Relaxed point defects in CuBSe2 (I-42d)

Each is one defect in a periodic cell, named by the atoms that it adds and removes. Nearby atoms may have rearranged, and its site needn't be the most stable one. Unless it was free, the lattice is the bulk crystal's, which may come from another functional.

Ni in place of one Cu atom (B12Cu11NiSe24, charge +1, atomic moments summing to 1.8 μB), loosely relaxed in r2SCAN:
48
Lattice="-7.9308 2.6436 -4.8357 -2.6436 7.9308 4.8357 2.6436 7.9308 -4.8357" pbc="T T T"
Ni -5.291 10.577 -9.513
Cu -5.299 7.973 -7.298
B -2.62 10.549 -7.238
Se -6.601 6.398 -6.066
Se -3.964 9.496 -6.047
Se -6.605 11.658 -6.042
B -5.257 5.332 -4.886
Cu -2.639 7.927 -4.837
B -5.295 10.574 -4.846
B -0.004 10.561 -4.807
Cu -7.928 13.22 -4.834
B -5.296 15.873 -4.825
Se -6.298 4 -3.646
Se -4.209 6.62 -3.628
Se 1.003 6.583 -3.642
Se -6.365 9.251 -3.63
Se -1.093 9.252 -3.617
Se -4.22 11.899 -3.642
Se -6.364 14.544 -3.634
Cu -7.919 5.262 -2.452
Cu -2.651 5.288 -2.429
B -5.296 7.93 -2.427
B -0.025 7.951 -2.397
Cu -7.945 10.56 -2.433
Cu -2.677 10.569 -2.427
B -5.292 13.212 -2.438
B -0.033 13.22 -2.425
Cu -2.637 15.865 -2.404
Se -1.294 1.542 -1.195
Se -3.94 3.713 -1.206
Se -1.332 6.845 -1.216
Se -6.633 6.859 -1.23
Se -9.275 9.039 -1.199
Se -3.974 9.009 -1.208
Se -6.608 12.137 -1.233
Se -1.329 12.115 -1.226
Se -3.975 14.29 -1.216
Cu -5.296 5.287 -0.013
Cu 0 5.293 -0.002
B -2.655 7.934 -0.016
Cu -5.296 10.575 -0.01
B -2.675 13.169 -0.04
Se -1.564 3.977 1.213
Se -3.729 6.61 1.193
Se -6.837 9.252 1.215
Se -1.568 9.251 1.194
Se -3.732 11.875 1.211
B -2.622 10.569 2.408

Ni in place of one Cu atom (B12Cu11NiSe24, charge +3, atomic moments summing to 3.5 μB), relaxed in r2SCAN:
48
Lattice="-7.9308 2.6436 -4.8357 -2.6436 7.9308 4.8357 2.6436 7.9308 -4.8357" pbc="T T T"
Ni -5.288 10.575 -9.501
Cu -5.298 7.959 -7.292
B -2.62 10.552 -7.248
Se -3.965 9.497 -6.06
Se -6.605 11.642 -6.056
Se -6.596 6.379 -6.047
B -5.257 5.324 -4.86
Cu -2.652 7.938 -4.848
B -5.282 10.57 -4.847
B 0.014 10.565 -4.805
B -5.292 15.869 -4.826
Se -6.375 14.538 -3.652
Se -6.315 3.991 -3.64
Se -4.201 6.629 -3.626
Se 1.03 6.582 -3.644
Se -1.081 9.249 -3.63
Se -6.368 9.252 -3.641
Se -4.213 11.907 -3.648
Cu -7.941 5.27 -2.456
Cu -2.654 5.289 -2.434
B -5.293 7.925 -2.423
B -0.018 7.931 -2.409
Cu -7.935 10.576 -2.425
Cu -2.67 10.583 -2.443
B -5.286 13.22 -2.434
B -0.027 13.233 -2.416
Cu -2.636 15.862 -2.402
Se -1.288 1.528 -1.179
Se -3.938 3.705 -1.21
Se -6.637 6.854 -1.236
Se -1.335 6.854 -1.214
Se -3.971 9.018 -1.216
Se -9.283 9.053 -1.189
Se -6.606 12.148 -1.225
Se -1.336 12.129 -1.219
Se -3.972 14.287 -1.213
Cu -5.299 5.281 -0.032
Cu -0.014 5.295 -0.016
B -2.654 7.939 -0.005
Cu -5.299 10.572 -0.009
Cu -0.013 10.571 -0.017
B -2.681 13.182 -0.022
Se -1.565 3.986 1.222
Se -3.744 6.615 1.184
Se -6.845 9.242 1.212
Se -1.564 9.253 1.203
Se -3.727 11.862 1.215
B -2.628 10.559 2.427

Ni in place of one Cu atom (B12Cu11NiSe24, atomic moments summing to 0.9 μB), loosely relaxed in r2SCAN:
48
Lattice="-7.9308 2.6436 -4.8357 -2.6436 7.9308 4.8357 2.6436 7.9308 -4.8357" pbc="T T T"
Cu -5.303 7.955 -7.29
Se -6.603 6.388 -6.052
Se -3.968 9.492 -6.059
Se -6.613 11.661 -6.055
B -5.284 5.303 -4.862
B -5.297 10.577 -4.865
Ni -7.93 2.651 -4.831
Cu -7.932 7.934 -4.822
Cu -2.639 7.934 -4.843
B -0.025 10.592 -4.837
Cu -7.933 13.214 -4.829
Cu -2.64 13.224 -4.823
Se -6.355 3.965 -3.667
Se 1.063 6.619 -3.673
Se -4.213 6.619 -3.636
Se -6.36 9.256 -3.629
Se -1.091 9.262 -3.624
Se -4.224 11.899 -3.642
Se -6.357 14.533 -3.629
B -5.287 2.634 -2.439
Cu -7.92 5.272 -2.448
Cu -2.655 5.292 -2.424
B -5.291 7.927 -2.43
B -0.008 7.933 -2.44
Cu -7.95 10.558 -2.41
Cu -2.672 10.573 -2.425
B -5.293 13.208 -2.429
B -0.01 13.217 -2.407
Cu -2.63 15.876 -2.386
Se -1.319 1.579 -1.163
Se -3.976 3.731 -1.214
Se -6.606 6.839 -1.223
Se -1.321 6.847 -1.219
Se -9.252 9.007 -1.167
Se -3.967 9.002 -1.201
Se -6.611 12.138 -1.215
Se -1.335 12.125 -1.217
Se -3.967 14.284 -1.209
B -7.922 7.913 -0.01
B -2.644 7.927 -0.009
Cu -5.291 10.57 0.006
B -2.657 13.199 -0.015
Se -1.579 3.973 1.218
Se -3.718 6.613 1.218
Se -6.848 9.238 1.217
Se -1.573 9.252 1.215
Se -3.727 11.887 1.219
B -2.642 10.574 2.424

Ni in place of one Cu atom (B24Cu23NiSe48, charge -1), relaxed in r2SCAN:
96
Lattice="-7.9308 -7.9308 -4.8357 -7.9308 7.9308 4.8357 -5.2872 5.2872 -9.6713" pbc="T T T"
Se -11.714 -1.366 -13.344
Cu -13.213 -0.015 -12.101
Se -11.9 -3.714 -10.88
Se -17.198 1.576 -10.887
Se -11.902 1.566 -10.884
Cu -10.573 0.008 -9.669
B -13.22 2.643 -9.678
B -7.908 2.669 -9.659
Cu -15.876 5.286 -9.666
Cu -10.575 5.289 -9.668
Ni -5.292 5.285 -9.671
Se -9.006 -3.97 -8.462
Se -12.145 -1.32 -8.465
Se -14.302 1.323 -8.466
Se -8.997 1.33 -8.461
Se -17.453 3.969 -8.467
Se -12.147 3.963 -8.461
Se -6.8 4.01 -8.504
Se -14.296 6.608 -8.466
Se -8.992 6.602 -8.473
Cu -10.57 -2.644 -7.261
B -13.221 0.001 -7.256
B -7.93 0.005 -7.253
Cu -10.571 2.642 -7.254
Cu -15.873 2.652 -7.264
Cu -5.295 2.661 -7.268
B -18.535 5.309 -7.275
B -13.218 5.291 -7.252
B -7.905 5.274 -7.276
Cu -10.564 7.922 -7.268
Cu -15.855 7.939 -7.246
Se -6.604 1.079 -6.05
Se -17.189 6.371 -6.055
Se -9.211 -6.429 -6.004
Se -14.539 -1.079 -6.046
Se -9.252 -1.074 -6.045
Se -11.901 1.078 -6.047
Se -14.544 4.215 -6.049
Se -9.251 4.21 -6.05
Se -11.898 6.368 -6.046
Se -6.616 6.365 -6.043
Se -14.535 9.513 -6.046
B -10.605 10.595 -4.857
Cu -7.937 -2.651 -4.835
B -10.58 -0.006 -4.837
B -5.288 -0.002 -4.837
Cu -13.236 2.644 -4.831
Cu -7.937 2.644 -4.84
Cu -2.651 2.652 -4.834
B -15.871 5.293 -4.84
B -10.577 5.281 -4.838
B -5.291 5.288 -4.845
Cu -13.233 7.937 -4.836
Cu -7.947 7.935 -4.841
Se -9.504 -3.971 -3.63
Se -11.661 -1.32 -3.625
Se -6.364 -1.329 -3.63
Se -14.799 1.317 -3.626
Se -9.503 1.318 -3.629
Se -4.208 1.314 -3.625
Se -11.658 3.961 -3.627
Se -6.363 3.96 -3.632
Se -14.79 6.604 -3.622
Se -9.504 6.606 -3.624
Se -11.661 9.251 -3.633
B -10.58 -2.649 -2.424
B -5.282 -2.644 -2.41
Cu -13.24 -0.009 -2.403
Cu -7.929 -0.005 -2.422
Cu -2.627 0.001 -2.408
B -15.883 2.618 -2.394
B -10.581 2.639 -2.415
B -5.281 2.642 -2.422
Cu -13.225 5.278 -2.407
Cu -7.929 5.282 -2.421
B -10.58 7.939 -2.423
Se -9.261 -1.566 -1.211
Se -3.965 -1.564 -1.207
Se -11.9 1.564 -1.209
Se -6.608 1.565 -1.214
Se -14.547 3.707 -1.207
Se -9.255 3.717 -1.212
Se -3.956 3.711 -1.22
Se -11.895 6.853 -1.21
Se -9.257 9.009 -1.212
B -13.242 2.618 0.016
B -7.927 2.643 -0.002
B -2.62 2.619 -0.023
Cu -10.586 5.282 0.01
Cu -5.285 5.279 -0.004
B -7.934 7.928 0.001
Se -12.156 3.954 1.216
Se -6.852 3.966 1.211
Se -9.007 6.605 1.201
B -7.913 5.313 2.435
Se -6.659 6.42 3.664
